Relaxed structures: Fm-3m Rh(100) on P213 FeSi(100)

5 cells of Rh(100) on 2 of FeSi(100), with [031] along [011]; the film is strained by +3.7% and +3.7% in the plane and −3.2% along its normal. The learned potential PET-MAD placed the film on the substrate, for up to three pairs of terminations. DFT then relaxed up to 6 Å on each side of the interface, with the rest of the substrate held and the rest of the film rigid, and the same atoms of each slab alone.

The interface (Fe44Rh35Si44), relaxed in r2SCAN+rVV10:
123
Lattice="4.3987 4.3987 0 -4.3987 4.3987 0 0 0 50.4" pbc="T T F"
Si -0.514 1.784 7.506
Fe 1.69 2.608 7.54
Si -0.514 6.183 7.506
Fe 1.69 7.007 7.54
Si -2.601 4.802 8.172
Si 1.798 4.802 8.172
Fe -0.46 3.939 8.382
Fe 3.939 3.939 8.382
Fe 0.48 1.694 9.613
Fe 0.48 6.093 9.613
Si -1.795 2.604 9.65
Si 2.604 2.604 9.65
Si 0.401 3.992 10.476
Si 0.401 8.391 10.476
Fe -1.707 4.891 10.568
Fe 2.691 4.891 10.568
Fe 1.706 2.692 11.767
Fe 1.706 7.09 11.767
Si -0.408 1.797 11.864
Si -0.408 6.195 11.864
Si -2.601 4.8 12.659
Si 1.798 4.8 12.659
Fe -0.497 3.902 12.755
Fe 3.902 3.902 12.755
Fe 0.497 1.703 13.961
Fe 0.497 6.101 13.961
Si -1.798 2.601 14.056
Si 2.601 2.601 14.056
Si -3.997 3.997 14.859
Si 0.401 3.997 14.859
Fe -1.703 4.895 14.954
Fe 2.696 4.895 14.954
Fe -2.696 2.696 16.16
Fe 1.703 2.696 16.16
Si -0.401 1.798 16.255
Si -0.401 6.197 16.255
Si -2.601 4.8 17.058
Si 1.798 4.8 17.058
Fe -0.497 3.902 17.153
Fe 3.902 3.902 17.153
Fe 0.497 1.703 18.36
Fe 0.497 6.101 18.36
Si -1.798 2.601 18.455
Si 2.601 2.601 18.455
Si -3.997 3.997 19.257
Si 0.401 3.997 19.257
Fe -1.703 4.895 19.353
Fe 2.696 4.895 19.353
Fe -2.696 2.696 20.559
Fe 1.703 2.696 20.559
Si -0.401 1.798 20.654
Si -0.401 6.197 20.654
Si -2.601 4.8 21.457
Si 1.798 4.8 21.457
Fe -0.497 3.902 21.552
Fe 3.902 3.902 21.552
Fe 0.497 1.703 22.758
Fe 0.497 6.101 22.758
Si -1.798 2.601 22.853
Si 2.601 2.601 22.853
Si -3.997 3.997 23.656
Si 0.401 3.997 23.656
Fe -1.703 4.895 23.751
Fe 2.696 4.895 23.751
Fe -2.696 2.696 24.957
Fe 1.703 2.696 24.957
Si -0.401 1.798 25.053
Si -0.401 6.197 25.053
Si -2.611 4.802 25.845
Fe -0.499 3.902 25.939
Fe 3.897 3.905 25.945
Si 1.797 4.805 25.862
Fe 0.49 1.708 27.142
Si 2.597 2.619 27.235
Fe 0.511 6.108 27.161
Si -1.775 2.597 27.29
Si -3.982 3.992 28.026
Si 0.402 4.008 28.04
Fe -1.712 4.908 28.076
Fe 2.7 4.902 28.192
Fe 1.672 2.685 29.309
Fe -2.704 2.715 29.402
Si -0.416 6.108 29.5
Si -0.477 1.736 29.702
Si -2.718 4.994 30.08
Fe -0.597 3.921 30.231
Fe -0.395 8.201 30.234
Si 1.793 4.639 30.366
Rh 0.559 6.015 31.728
Rh 2.359 2.444 31.889
Rh -2.862 4.114 32.093
Rh 3.325 5.121 32.148
Rh -0.2 3.235 32.269
Rh 0.763 1.495 33.91
Rh -2.023 2.384 33.912
Rh 1.55 4.196 33.886
Rh -1.083 5.101 33.868
Rh -0.227 7.64 33.862
Rh -0.208 3.29 35.68
Rh -2.854 4.16 35.718
Rh 3.316 5.035 35.696
Rh 0.669 5.927 35.711
Rh -1.953 6.807 35.713
Rh 0.669 1.526 37.533
Rh -1.971 2.406 37.533
Rh 1.548 4.166 37.533
Rh -1.091 5.045 37.533
Rh -0.211 7.684 37.533
Rh -0.211 3.286 39.366
Rh -2.851 4.166 39.366
Rh 3.308 5.045 39.366
Rh 0.668 5.925 39.366
Rh -1.971 6.805 39.366
Rh 0.667 1.524 41.205
Rh -1.972 2.404 41.205
Rh 1.547 4.163 41.205
Rh -1.092 5.043 41.205
Rh -0.212 7.682 41.205
Rh -0.209 3.282 42.917
Rh -2.849 4.162 42.917
Rh 3.31 5.042 42.917
Rh 0.67 5.921 42.917
Rh -1.969 6.801 42.917

The strained slab of Fm-3m Rh(100) alone (Rh35), relaxed in r2SCAN+rVV10:
35
Lattice="4.3987 4.3987 0 -4.3987 4.3987 0 0 0 24" pbc="T T F"
Rh 2.436 2.44 6.596
Rh -0.203 3.32 6.596
Rh -2.842 4.2 6.596
Rh 3.316 5.079 6.596
Rh 0.676 5.959 6.596
Rh 0.676 1.561 8.325
Rh -1.963 2.44 8.325
Rh 1.556 4.2 8.325
Rh -1.083 5.08 8.325
Rh -0.203 7.719 8.325
Rh 2.436 2.441 10.162
Rh -0.204 3.32 10.162
Rh -2.843 4.2 10.162
Rh 3.315 5.08 10.162
Rh 0.676 5.96 10.162
Rh 0.676 1.561 11.999
Rh -1.963 2.441 11.999
Rh 1.556 4.2 11.999
Rh -1.083 5.08 11.999
Rh -0.204 7.719 11.999
Rh 2.436 2.441 13.832
Rh -0.204 3.321 13.832
Rh -2.843 4.201 13.832
Rh 3.315 5.08 13.832
Rh 0.676 5.96 13.832
Rh 0.675 1.559 15.671
Rh -1.964 2.439 15.671
Rh 1.555 4.198 15.671
Rh -1.084 5.078 15.671
Rh -0.205 7.717 15.671
Rh 2.438 2.437 17.383
Rh -0.202 3.317 17.383
Rh -2.841 4.197 17.383
Rh 3.317 5.076 17.383
Rh 0.678 5.956 17.383
